Relaxed point defects in TbCuW2O8 (P-1)

Each is one defect in a periodic cell, named by the atoms that it adds and removes. Nearby atoms may have rearranged, and its site needn't be the most stable one. Unless it was free, the lattice is the bulk crystal's, which may come from another functional.

O in place of one W atom (Cu8O65Tb8W15, charge -2), loosely relaxed in r2SCAN:
96
Lattice="7.0945 -7.2313 -0.0018 -0.5415 -1.0973 -11.703 10.1492 3.1111 -5.8593" pbc="T T T"
Cu 11.338 -0.387 -17.196
O 8.06 1.505 -16.354
O 12.014 -1.967 -16.127
W 13.317 -5.346 -15.819
O 13.976 -3.93 -14.918
O 6.038 0.577 -14.654
O 10.011 0.377 -14.603
Tb 6.635 -1.815 -14.463
O 9.132 -2.338 -14.362
Tb 13.613 -1.641 -14.407
W 9.797 -0.931 -13.445
O 4.633 -1.567 -13.247
O 11.551 -1.575 -13.246
O 11.063 -4.299 -13.144
O 8.438 -5.133 -12.949
O 15.446 -5.045 -12.895
O 7.991 -0.534 -12.905
O 13.443 -3.101 -12.267
O 6.539 -3.025 -12.199
Cu 11.821 -5.833 -12.087
W 4.766 -3.14 -11.859
O 10.21 -7.001 -11.769
W 11.702 -3.156 -11.844
O 10.068 0.225 -11.769
W 8.254 -6.208 -11.559
O 9.732 -2.391 -11.614
O 2.812 -2.337 -11.615
W 8.139 1.038 -11.545
O 6.36 0.919 -11.192
O 6.487 -6.308 -11.138
Cu 8.023 -3.379 -10.885
O 11.832 -1.549 -10.556
O 4.479 -4.211 -10.468
O 4.893 -1.558 -10.524
O 11.528 -4.172 -10.387
O 8.911 -5.114 -10.244
O 8.209 -0.67 -10.181
O 8.727 1.999 -10.164
O 1.293 -0.563 -10.144
W 3.067 -1.166 -9.967
W 10.017 -1.188 -9.967
O 6.737 -3.335 -9.367
O 3.777 0.243 -9.081
O 10.677 0.243 -9.095
Tb 6.367 -7.604 -9.016
Tb 6.211 -0.311 -9.048
O 13.807 -2.681 -8.755
O 2.855 -2.466 -8.808
O 9.867 -2.483 -8.789
O 12.987 -5.395 -8.458
O 6.861 -4.313 -8.468
O 5.717 -5.474 -8.427
Tb 10.524 -4.804 -8.416
W 13.687 -3.966 -7.578
O 15.45 -4.548 -7.382
O 7.868 0.026 -7.398
O 8.019 -7.332 -7.3
O 8.748 -4.645 -7.174
O 5.264 -1.165 -7.244
O 12.156 -0.982 -7.177
O 11.856 -3.621 -6.995
O 4.45 -3.717 -6.853
Cu 5.156 -5.838 -6.461
O 10.245 1.172 -6.388
O 10.508 -6.24 -6.297
W 8.694 -6.111 -6.078
W 8.474 1.044 -6.04
O 13.933 -2.792 -5.936
W 5.02 -2.291 -5.861
Cu 1.555 -1.651 -5.873
O 6.809 -2.964 -5.785
Cu 8.406 -2.062 -5.809
O 6.527 1.812 -5.763
W 11.971 -2.017 -5.741
O 6.733 -5.592 -5.547
O 10.218 -2.131 -5.354
Cu 4.933 0.478 -5.317
O 3.277 -2.125 -5.138
O 8.299 -0.141 -4.705
O 8.754 -4.682 -4.56
O 1.334 -0.073 -4.587
O 5.655 -1.012 -4.417
O 12.1 -3.601 -4.307
O 5.086 -3.753 -4.198
W 6.855 -4.345 -4.088
Tb 3.075 -3.442 -3.263
Tb 10.011 -3.464 -3.198
O 7.604 -2.884 -3.217
O 10.691 -5.797 -2.886
O 6.69 -5.552 -2.784
Tb 0.26 -0.596 -2.727
O 2.671 -1.276 -2.549
W 3.4 0.142 -1.708
O 4.676 -3.155 -1.472
O 8.675 -6.69 -1.138
Cu 5.439 -4.747 -0.456

O in place of one W atom (Cu8O65Tb8W15, charge -4, atomic moments summing to 1.9 μB), loosely relaxed in r2SCAN:
96
Lattice="7.0945 -7.2313 -0.0018 -0.5415 -1.0973 -11.703 10.1492 3.1111 -5.8593" pbc="T T T"
O 15.108 -5.678 -16.38
O 11.986 -2.015 -16.115
W 13.29 -5.289 -15.822
O 13.875 -3.873 -14.898
O 6.04 0.61 -14.675
O 10.013 0.363 -14.593
O 9.184 -2.337 -14.335
Tb 6.674 -1.804 -14.321
W 9.871 -0.939 -13.428
O 4.709 -1.593 -13.293
O 11.202 -4.185 -13.22
O 11.656 -1.519 -13.247
O 15.351 -5.139 -13.049
O 8.004 -0.565 -12.884
O 7.505 -5.391 -12.81
O 8.832 -4.869 -12.738
O 6.517 -3.032 -12.177
Cu 11.619 -5.795 -12.055
O 13.497 -3.014 -12.09
Cu 7.353 -7.107 -11.891
W 4.739 -3.184 -11.892
O 3.163 0.051 -11.873
W 11.725 -3.113 -11.825
O 10.056 0.3 -11.812
O 2.805 -2.423 -11.713
O 9.829 -2.258 -11.647
W 8.047 1.021 -11.638
Cu 15.234 -3.424 -11.442
O 6.286 0.936 -11.262
Cu 7.374 -4.719 -10.999
O 6.253 -6.254 -10.744
O 4.845 -1.549 -10.567
O 11.862 -1.539 -10.506
O 4.544 -4.194 -10.44
O 11.348 -4.199 -10.424
O 1.167 -0.822 -10.26
O 8.672 2.162 -10.329
O 8.233 -0.508 -10.166
W 2.963 -1.144 -10.099
W 9.999 -1.16 -10.015
O 8.094 -4.645 -9.255
O 3.583 0.307 -9.182
Tb 6.126 -0.404 -9.121
O 10.729 0.267 -9.136
Tb 6.385 -7.558 -9.046
O 2.902 -2.471 -8.9
O 13.791 -2.739 -8.754
O 9.818 -2.395 -8.787
O 6.749 -2.561 -8.643
Tb 10.234 2.387 -8.584
O 12.918 -5.434 -8.468
Tb 10.334 -4.768 -8.481
Tb 3.581 -4.731 -8.524
O 5.833 -5.474 -8.274
W 6.913 -4.084 -7.747
W 13.589 -4.01 -7.562
O 15.366 -4.634 -7.405
O 8.032 -7.25 -7.304
O 7.816 -0.083 -7.28
O 12.126 -1.011 -7.173
O 5.127 -0.947 -7.194
O 4.945 -3.613 -7.081
O 11.732 -3.646 -7.058
O 8.652 -4.497 -6.992
O 10.199 1.181 -6.37
O 10.434 -6.158 -6.268
Cu 1.539 -1.678 -6.182
Cu 8.505 -1.652 -6.242
O 6.962 -2.898 -5.981
W 8.436 1.041 -5.957
W 8.672 -6.22 -5.906
O 13.783 -2.89 -5.921
O 6.698 -5.438 -5.788
W 4.996 -2.111 -5.841
O 6.491 1.791 -5.762
W 11.913 -2.053 -5.716
Cu 11.903 0.627 -5.591
O 3.232 -2.24 -5.433
O 10.142 -2.173 -5.34
Cu 4.946 0.568 -5.342
O 8.718 -4.761 -4.486
O 5.687 -1.041 -4.464
O 1.265 -0.132 -4.543
O 8.278 0.008 -4.507
O 5.094 -3.678 -4.348
O 12.023 -3.633 -4.313
W 6.846 -4.289 -4.146
O 7.579 -2.861 -3.276
Tb 3.107 -3.486 -3.195
Tb 10.017 -3.492 -3.143
O 10.786 -5.761 -2.983
O 6.565 -5.62 -3.034
O 3.022 -1.338 -2.771
W 3.465 0.16 -1.811
O 4.716 -3.168 -1.499
O 1.597 0.281 -1.528

O in place of one W atom (Cu8O65Tb8W15, charge -6), loosely relaxed in r2SCAN:
96
Lattice="7.0945 -7.2313 -0.0018 -0.5415 -1.0973 -11.703 10.1492 3.1111 -5.8593" pbc="T T T"
Cu 11.378 -0.473 -17.255
O 8.028 1.451 -16.362
O 12.032 -2.046 -16.158
W 13.338 -5.327 -15.856
O 13.916 -3.886 -14.973
O 10.072 0.389 -14.65
O 6.042 0.591 -14.685
O 9.27 -2.295 -14.408
Tb 6.655 -1.734 -14.316
W 9.919 -0.901 -13.479
O 11.38 -4.005 -13.427
O 4.637 -1.747 -13.377
O 11.73 -1.431 -13.252
O 15.454 -5.112 -13.107
O 8.742 -5.003 -13.025
O 8.073 -0.526 -12.933
O 6.581 -3.029 -12.36
Cu 7.452 -5.81 -12.076
O 13.559 -3.028 -12.092
W 4.865 -3.19 -11.921
W 11.765 -3.105 -11.931
O 3.286 -0.002 -11.819
O 10.134 0.293 -11.832
O 2.861 -2.46 -11.686
O 9.886 -2.263 -11.715
W 8.175 1.084 -11.661
Cu 9.983 -5.311 -11.613
Cu 15.287 -3.48 -11.425
O 6.461 0.964 -11.213
O 6.129 -6.624 -11.117
O 11.334 -4.3 -10.596
O 5.004 -1.626 -10.648
O 11.918 -1.572 -10.529
O 4.62 -4.176 -10.42
O 8.844 2.176 -10.321
O 8.305 -0.539 -10.213
W 3.076 -1.218 -10.092
W 10.054 -1.195 -10.051
O 1.334 -0.931 -10.147
O 8.463 -5.765 -9.389
O 7.974 -4.386 -9.399
Tb 6.54 -7.451 -9.254
Tb 6.177 -0.374 -9.192
O 3.815 0.209 -9.197
O 10.737 0.231 -9.152
O 3.087 -2.532 -8.866
O 13.845 -2.738 -8.766
O 9.895 -2.458 -8.841
Tb 10.371 -4.865 -8.562
Tb 3.627 -4.753 -8.552
O 6.795 -2.498 -8.592
O 12.96 -5.424 -8.544
Tb 10.431 2.4 -8.495
O 5.898 -5.453 -8.327
W 6.866 -4.026 -7.702
W 13.641 -4.044 -7.601
O 15.43 -4.644 -7.446
O 7.846 -0.074 -7.352
O 8.009 -7.331 -7.195
O 12.148 -1.049 -7.213
O 5.175 -0.92 -7.173
O 8.615 -4.537 -7.089
O 11.799 -3.666 -7.089
O 4.955 -3.611 -7.055
O 10.232 1.152 -6.368
O 10.443 -6.139 -6.281
Cu 1.632 -1.69 -6.272
Cu 8.513 -1.629 -6.272
O 13.878 -2.862 -5.976
O 6.967 -2.845 -5.954
W 8.448 1.023 -5.995
W 8.674 -6.209 -5.905
O 6.705 -5.407 -5.779
W 11.936 -2.086 -5.759
W 5.023 -2.048 -5.833
O 6.533 1.796 -5.819
O 3.251 -2.198 -5.403
O 10.166 -2.161 -5.423
Cu 4.582 0.709 -4.745
O 8.262 -0.058 -4.574
O 8.737 -4.668 -4.548
O 5.645 -0.964 -4.461
O 1.343 -0.021 -4.464
O 12.072 -3.683 -4.409
O 5.117 -3.641 -4.339
W 6.88 -4.244 -4.134
O 7.565 -2.806 -3.264
Tb 3.092 -3.452 -3.219
Tb 10.062 -3.451 -3.143
O 10.831 -5.9 -3.031
O 6.629 -5.54 -2.971
O 2.726 -1.389 -2.581
W 3.344 0.17 -1.699
O 4.671 -3.274 -1.504
O 8.679 -6.698 -1.395
Cu 5.479 -4.715 -0.564

O in place of one W atom (Cu8O65Tb8W15, charge -3, atomic moments summing to 0.9 μB), loosely relaxed in r2SCAN:
96
Lattice="7.0945 -7.2313 -0.0018 -0.5415 -1.0973 -11.703 10.1492 3.1111 -5.8593" pbc="T T T"
Cu 11.279 -0.49 -17.106
O 8.014 1.473 -16.361
O 12.012 -2.061 -16.14
W 13.302 -5.329 -15.843
O 13.896 -3.91 -14.928
O 10.046 0.328 -14.656
O 6.006 0.578 -14.684
O 9.214 -2.358 -14.374
Tb 6.586 -1.743 -14.313
W 9.877 -0.953 -13.472
O 4.544 -1.633 -13.35
O 11.32 -4.177 -13.3
O 11.669 -1.529 -13.259
O 15.423 -5.154 -13.073
O 8.024 -0.573 -12.926
O 9.035 -4.928 -12.786
O 6.444 -3.004 -12.204
O 13.549 -3.011 -12.105
Cu 11.61 -5.796 -12.047
O 7.981 -5.205 -11.994
W 4.617 -3.164 -11.896
W 11.771 -3.134 -11.861
O 3.169 0.048 -11.804
O 10.082 0.256 -11.84
O 9.837 -2.325 -11.683
W 8.103 1.023 -11.655
O 2.729 -2.42 -11.628
Cu 15.238 -3.498 -11.353
O 6.334 0.931 -11.304
O 6.044 -6.334 -10.909
Cu 7.363 -3.876 -10.761
O 4.841 -1.56 -10.591
O 4.515 -4.22 -10.469
O 11.377 -4.243 -10.475
O 11.875 -1.579 -10.535
O 8.748 2.109 -10.305
O 8.244 -0.561 -10.216
W 9.999 -1.226 -10.059
O 1.222 -0.712 -10.11
W 2.956 -1.128 -10.024
O 8.132 -4.684 -9.266
Tb 6.139 -0.411 -9.169
O 10.738 0.178 -9.163
Tb 6.371 -7.563 -9.148
O 3.684 0.296 -9.132
O 2.929 -2.487 -8.854
O 6.735 -2.675 -8.846
O 13.855 -2.733 -8.773
O 9.812 -2.459 -8.825
O 13.023 -5.442 -8.528
Tb 3.57 -4.767 -8.519
Tb 10.353 -4.789 -8.493
Tb 10.391 2.264 -8.531
O 5.87 -5.511 -8.271
W 6.897 -4.099 -7.746
W 13.659 -4.027 -7.601
O 15.443 -4.635 -7.398
O 7.844 -0.111 -7.324
O 8.002 -7.294 -7.249
O 12.134 -1.057 -7.215
O 5.17 -0.987 -7.223
O 11.788 -3.682 -7.106
O 4.964 -3.637 -7.099
O 8.608 -4.559 -7.01
O 10.413 -6.17 -6.252
Cu 1.576 -1.714 -6.282
O 10.22 1.12 -6.349
Cu 8.533 -1.67 -6.249
O 6.973 -2.889 -6.043
W 8.442 0.99 -5.975
W 8.649 -6.246 -5.887
O 13.817 -2.915 -5.938
W 5.004 -2.122 -5.856
W 11.952 -2.089 -5.77
O 6.515 1.761 -5.797
O 6.677 -5.461 -5.676
O 3.234 -2.243 -5.432
O 10.176 -2.227 -5.375
Cu 4.95 0.561 -5.389
O 8.712 -4.723 -4.485
O 5.67 -1.045 -4.485
O 1.279 -0.102 -4.488
O 8.244 -0.056 -4.536
O 12.039 -3.693 -4.367
O 5.124 -3.662 -4.34
W 6.866 -4.272 -4.086
Tb 3.066 -3.45 -3.22
Tb 10.089 -3.455 -3.228
O 7.582 -2.833 -3.236
O 10.68 -5.787 -2.919
O 6.641 -5.455 -2.773
O 2.673 -1.34 -2.565
W 3.283 0.213 -1.692
O 4.633 -3.164 -1.504
O 8.528 -6.716 -1.4
Cu 7.166 -5.485 -0.821

O in place of one W atom (Cu8O65Tb8W15, charge -5, atomic moments summing to 1 μB), loosely relaxed in r2SCAN:
96
Lattice="7.0945 -7.2313 -0.0018 -0.5415 -1.0973 -11.703 10.1492 3.1111 -5.8593" pbc="T T T"
Cu 11.388 -0.466 -17.243
O 8.047 1.435 -16.334
O 12.054 -2.032 -16.144
W 13.334 -5.346 -15.848
O 13.946 -3.905 -14.97
O 6.032 0.573 -14.689
O 10.091 0.368 -14.647
O 9.261 -2.317 -14.401
Tb 6.669 -1.752 -14.32
W 9.932 -0.927 -13.475
O 11.295 -4.083 -13.363
O 4.636 -1.701 -13.36
O 11.731 -1.482 -13.262
O 15.468 -5.138 -13.099
O 8.732 -5.047 -13.039
O 8.081 -0.549 -12.927
O 6.577 -3.054 -12.356
Cu 7.344 -5.9 -12.254
O 13.552 -3.082 -12.117
W 11.762 -3.164 -11.918
W 4.864 -3.128 -11.909
O 3.233 0.045 -11.811
O 10.152 0.273 -11.84
O 2.837 -2.419 -11.675
O 9.889 -2.283 -11.705
W 8.183 1.053 -11.649
Cu 15.293 -3.495 -11.452
Cu 9.418 -5.335 -11.309
O 6.137 -6.66 -11.153
O 6.475 0.948 -11.199
O 4.99 -1.594 -10.651
O 11.287 -4.337 -10.616
O 11.936 -1.609 -10.528
O 4.624 -4.173 -10.44
O 8.854 2.161 -10.321
O 8.331 -0.552 -10.199
W 3.055 -1.188 -10.083
O 1.322 -0.836 -10.097
W 10.072 -1.23 -10.044
O 8.647 -5.507 -9.549
O 7.897 -4.236 -9.472
Tb 6.459 -7.521 -9.228
Tb 6.194 -0.354 -9.185
O 3.822 0.219 -9.17
O 10.781 0.211 -9.169
O 3.066 -2.525 -8.888
O 9.93 -2.479 -8.821
O 13.891 -2.7 -8.742
O 6.725 -2.475 -8.596
O 12.982 -5.378 -8.527
Tb 10.558 -4.859 -8.466
Tb 3.628 -4.765 -8.544
Tb 10.456 2.369 -8.53
O 5.925 -5.472 -8.353
W 6.87 -4.02 -7.74
W 13.716 -4.009 -7.584
O 15.478 -4.634 -7.443
O 8.032 -7.306 -7.276
O 7.854 -0.06 -7.348
O 8.62 -4.565 -7.176
O 12.17 -1.023 -7.207
O 5.173 -0.913 -7.164
O 4.95 -3.624 -7.061
O 11.862 -3.635 -7.053
O 10.249 1.141 -6.365
O 10.46 -6.127 -6.278
Cu 1.617 -1.671 -6.292
Cu 8.508 -1.637 -6.268
O 6.976 -2.858 -5.979
O 13.918 -2.826 -5.958
W 8.472 1.017 -5.985
W 8.676 -6.21 -5.95
O 6.713 -5.422 -5.8
W 5.019 -2.061 -5.841
W 11.951 -2.055 -5.757
O 6.573 1.834 -5.823
O 3.244 -2.207 -5.414
O 10.183 -2.143 -5.425
Cu 4.493 0.595 -4.691
O 8.754 -4.667 -4.602
O 8.265 -0.072 -4.577
O 1.34 -0.038 -4.517
O 12.09 -3.657 -4.395
O 5.643 -0.992 -4.449
O 5.127 -3.652 -4.343
W 6.888 -4.248 -4.165
O 7.587 -2.828 -3.278
Tb 10.072 -3.46 -3.168
Tb 3.102 -3.437 -3.225
O 10.819 -5.871 -3.014
O 6.673 -5.548 -2.997
O 2.732 -1.356 -2.569
W 3.342 0.205 -1.673
O 4.677 -3.245 -1.47
O 8.651 -6.69 -1.398
Cu 5.405 -4.713 -0.459

Tb in place of one O atom (Cu8O63Tb9W16, charge +1, atomic moments summing to 1.9 μB), loosely relaxed in r2SCAN:
96
Lattice="7.0945 -7.2313 -0.0018 -0.5415 -1.0973 -11.703 10.1492 3.1111 -5.8593" pbc="T T T"
Cu 11.37 -0.437 -17.182
O 8.072 1.482 -16.392
O 12.142 -1.985 -16.166
W 13.342 -5.313 -15.851
O 14.102 -3.9 -15.011
Tb 16.472 -4.634 -14.863
O 10.04 0.321 -14.675
O 6.074 0.654 -14.632
Tb 6.68 -1.636 -14.382
O 9.126 -2.464 -13.974
W 9.972 -0.901 -13.4
O 11.686 -1.602 -13.348
O 4.654 -1.549 -13.279
O 8.388 -5.175 -13.021
O 15.447 -5.224 -13.023
O 10.845 -4.153 -12.891
O 8.082 -0.575 -12.833
O 13.63 -2.991 -12.393
O 6.543 -2.918 -12.342
Cu 11.714 -5.762 -12.081
W 4.765 -3.127 -11.885
O 10.23 0.265 -11.865
O 10.152 -7.056 -11.832
Tb 8.616 -3.369 -11.756
W 11.906 -3.076 -11.766
W 8.109 -6.457 -11.658
O 2.87 -2.415 -11.657
W 8.04 0.996 -11.555
Cu 15.207 -3.522 -11.415
O 6.316 -6.614 -11.338
O 6.279 0.942 -11.238
O 4.907 -1.542 -10.557
O 12.101 -1.529 -10.6
O 4.807 -4.198 -10.425
O 8.704 -5.078 -10.331
O 11.66 -4.137 -10.347
O 8.746 2.174 -10.306
Cu 6.689 -4.89 -10.164
W 10.185 -1.174 -10.241
O 1.274 -0.638 -10.185
O 8.302 -0.48 -10.228
W 3.08 -1.192 -9.997
O 9.719 -2.646 -9.367
O 10.885 0.297 -9.253
Tb 6.27 -0.382 -9.067
O 3.723 0.257 -9.127
O 6.89 -2.707 -8.758
O 2.925 -2.496 -8.827
O 13.851 -2.729 -8.747
Tb 10.36 2.32 -8.594
Tb 3.581 -4.827 -8.53
Tb 10.489 -4.809 -8.531
O 6.025 -5.468 -8.36
O 12.95 -5.456 -8.44
W 13.649 -4.027 -7.576
W 6.717 -3.953 -7.507
O 8.474 -4.598 -7.378
O 15.431 -4.647 -7.414
O 7.953 -7.285 -7.295
O 7.864 -0.096 -7.289
O 5.174 -1.001 -7.204
O 12.14 -0.999 -7.187
O 4.872 -3.615 -7.019
O 11.802 -3.62 -7.037
O 10.363 -6.055 -6.351
O 10.279 1.151 -6.391
Cu 1.625 -1.573 -6.331
Cu 8.572 -1.621 -6.177
W 8.604 -6.179 -5.956
O 13.899 -2.84 -5.959
W 8.525 1.026 -5.98
O 6.953 -2.791 -5.938
O 6.533 1.813 -5.755
O 6.634 -5.379 -5.732
W 4.944 -1.999 -5.743
W 11.978 -2.025 -5.735
Cu 4.888 0.679 -5.453
O 3.189 -2.119 -5.381
O 10.217 -2.138 -5.287
O 8.687 -4.602 -4.649
O 1.288 0.027 -4.515
O 8.372 -0.029 -4.529
O 5.616 -0.876 -4.444
O 5.107 -3.554 -4.32
O 12.121 -3.565 -4.258
W 6.856 -4.196 -4.095
O 7.579 -2.755 -3.282
Tb 10.05 -3.476 -3.232
Tb 3.047 -3.447 -3.196
O 10.751 -5.748 -2.984
O 6.592 -5.407 -2.822
O 2.838 -1.268 -2.696
W 3.443 0.176 -1.821
O 4.737 -3.217 -1.426
O 8.666 -6.775 -1.349
Cu 5.541 -5.072 -1.107

Tb in place of one O atom (Cu8O63Tb9W16, charge +3), loosely relaxed in r2SCAN:
96
Lattice="7.0945 -7.2313 -0.0018 -0.5415 -1.0973 -11.703 10.1492 3.1111 -5.8593" pbc="T T T"
Cu 11.393 -0.43 -17.24
O 8.083 1.488 -16.413
O 12.141 -1.971 -16.167
W 13.349 -5.324 -15.864
O 14.107 -3.903 -15.026
O 10.059 0.314 -14.751
O 6.082 0.644 -14.649
Tb 6.678 -1.657 -14.463
Tb 13.711 -1.743 -14.365
O 9.159 -2.454 -14.018
W 9.979 -0.864 -13.457
O 11.671 -1.589 -13.289
O 4.677 -1.519 -13.294
O 15.406 -5.226 -13.065
O 8.311 -5.199 -13.023
O 8.097 -0.617 -12.87
O 10.771 -4.137 -12.826
O 6.538 -2.902 -12.392
O 13.58 -3.029 -12.334
Cu 11.735 -5.75 -12.019
W 4.783 -3.103 -11.869
O 10.18 0.238 -11.868
O 10.147 -7.009 -11.836
Tb 8.597 -3.32 -11.825
W 8.137 -6.443 -11.703
W 11.853 -3.066 -11.722
O 2.873 -2.366 -11.668
W 8.06 0.981 -11.63
Cu 15.202 -3.546 -11.393
O 6.356 -6.581 -11.348
O 6.309 0.896 -11.25
O 4.905 -1.529 -10.562
O 11.977 -1.513 -10.552
O 8.632 -5.08 -10.413
O 4.755 -4.159 -10.396
O 11.581 -4.116 -10.308
O 8.308 -0.683 -10.324
O 8.734 2.066 -10.304
Cu 6.614 -4.773 -10.161
O 1.272 -0.596 -10.208
W 10.12 -1.126 -10.05
W 3.084 -1.176 -9.991
O 10.854 0.308 -9.188
O 3.707 0.259 -9.117
Tb 6.326 -7.717 -9.043
O 9.857 -2.533 -9.031
Tb 6.27 -0.38 -9.042
O 6.913 -2.726 -8.771
O 13.861 -2.716 -8.781
O 2.911 -2.471 -8.822
Tb 10.338 2.415 -8.572
O 12.962 -5.44 -8.456
O 6.032 -5.483 -8.388
Tb 10.536 -4.798 -8.426
W 13.677 -4.007 -7.602
W 6.729 -3.971 -7.512
O 8.468 -4.657 -7.402
O 15.442 -4.625 -7.429
O 7.951 -7.348 -7.295
O 7.894 -0.082 -7.338
O 5.169 -1.018 -7.214
O 12.161 -0.995 -7.206
O 4.879 -3.643 -7.028
O 11.844 -3.624 -7.012
O 10.292 1.174 -6.422
O 10.367 -6.097 -6.345
Cu 1.621 -1.647 -6.306
Cu 8.57 -1.625 -6.2
W 8.601 -6.23 -5.974
O 6.961 -2.808 -5.954
O 13.927 -2.82 -5.979
W 8.542 1.033 -6.007
W 4.951 -2.03 -5.757
O 6.555 1.816 -5.772
O 6.636 -5.416 -5.739
W 11.997 -2.007 -5.745
Cu 4.934 0.659 -5.492
O 3.202 -2.162 -5.363
O 10.233 -2.137 -5.313
O 8.699 -4.621 -4.69
O 8.4 -0.035 -4.57
O 5.621 -0.904 -4.458
O 1.286 -0.011 -4.526
O 5.135 -3.582 -4.321
O 12.136 -3.554 -4.27
W 6.877 -4.242 -4.102
Tb 10.061 -3.458 -3.312
O 7.606 -2.796 -3.29
Tb 3.108 -3.443 -3.208
O 10.694 -5.738 -2.953
O 6.662 -5.48 -2.86
O 2.817 -1.247 -2.681
W 3.484 0.166 -1.81
O 4.705 -3.175 -1.423
O 8.666 -6.776 -1.267
Cu 5.438 -4.882 -0.796

Tb in place of one O atom (Cu8O63Tb9W16, charge +5), loosely relaxed in r2SCAN:
96
Lattice="7.0945 -7.2313 -0.0018 -0.5415 -1.0973 -11.703 10.1492 3.1111 -5.8593" pbc="T T T"
Cu 11.457 -0.521 -17.25
O 8.111 1.471 -16.518
O 12.129 -2.088 -16.201
O 13.93 -4.125 -14.922
O 6.064 0.495 -14.919
O 10.16 0.42 -14.694
Tb 13.742 -1.798 -14.479
O 8.776 -1.86 -13.953
O 11.67 -1.593 -13.355
W 10.07 -0.771 -13.432
Tb 12.986 -5.364 -13.216
O 11.045 -4.168 -13.15
O 4.676 -1.464 -13.208
O 8.186 1.613 -13.057
O 8.427 -5.146 -13.015
O 6.594 -2.891 -12.253
O 13.374 -3.241 -12.193
O 10.171 -6.965 -11.758
W 4.852 -3.097 -11.812
O 10.033 0.293 -11.843
W 11.569 -3.094 -11.74
W 8.225 -6.168 -11.571
O 2.844 -2.356 -11.587
O 9.764 -2.277 -11.55
Cu 8.127 -3.51 -11.268
W 8.291 1.125 -11.293
O 6.464 -6.375 -11.183
O 6.465 0.945 -11.191
Cu 14.944 -3.256 -11.089
Cu 11.678 -6.194 -10.859
O 11.85 -1.557 -10.472
O 4.886 -1.541 -10.516
O 11.439 -4.255 -10.406
O 4.663 -4.184 -10.41
O 8.847 -5.061 -10.236
O 15.887 -4.808 -10.218
O 8.293 -0.514 -10.219
O 1.294 -0.536 -10.106
W 2.998 -1.254 -9.948
W 10.075 -1.189 -9.834
Tb 6.328 -7.667 -9.11
O 3.762 0.212 -9.105
O 10.668 0.299 -9.064
O 13.924 -2.809 -8.969
Tb 6.253 -0.566 -8.958
O 6.837 -2.861 -8.796
O 2.863 -2.515 -8.731
O 13.065 -5.508 -8.612
O 9.844 -2.441 -8.647
O 5.899 -5.555 -8.419
Tb 10.408 -4.868 -8.373
W 13.706 -4.072 -7.758
W 6.657 -4.117 -7.58
O 15.456 -4.726 -7.463
O 8.388 -4.766 -7.395
O 7.959 -0.228 -7.399
O 7.847 -7.448 -7.25
O 5.102 -1.107 -7.183
O 12.176 -1.091 -7.244
O 11.917 -3.698 -7.115
O 4.803 -3.775 -7.004
Cu 1.852 -1.645 -6.534
O 10.304 -6.171 -6.37
O 10.337 1.059 -6.405
Cu 8.536 -1.796 -6.222
W 8.575 0.909 -6.097
O 6.885 -2.915 -5.987
O 13.981 -2.916 -6.037
W 8.541 -6.327 -5.936
O 6.53 1.65 -5.933
W 4.908 -2.182 -5.774
W 11.963 -2.103 -5.782
O 6.6 -5.505 -5.711
Cu 4.874 0.576 -5.539
O 3.148 -2.33 -5.353
O 10.216 -2.199 -5.341
O 8.705 -4.705 -4.71
O 8.306 -0.093 -4.646
W 13.906 -4.33 -4.504
O 5.519 -1.02 -4.472
O 1.298 -0.102 -4.492
O 12.124 -3.679 -4.387
O 5.125 -3.675 -4.282
W 6.882 -4.316 -4.121
Tb 10.003 -3.535 -3.282
O 7.676 -2.863 -3.336
Tb 3.14 -3.424 -3.155
O 10.731 -5.721 -2.875
O 6.734 -5.524 -2.861
Tb 7.074 -0.772 -2.859
O 2.764 -1.233 -2.58
Tb 0.328 -0.585 -2.519
W 3.444 0.197 -1.708
O 4.737 -3.1 -1.45
O 8.719 -6.693 -1.117
Cu 5.437 -4.72 -0.487
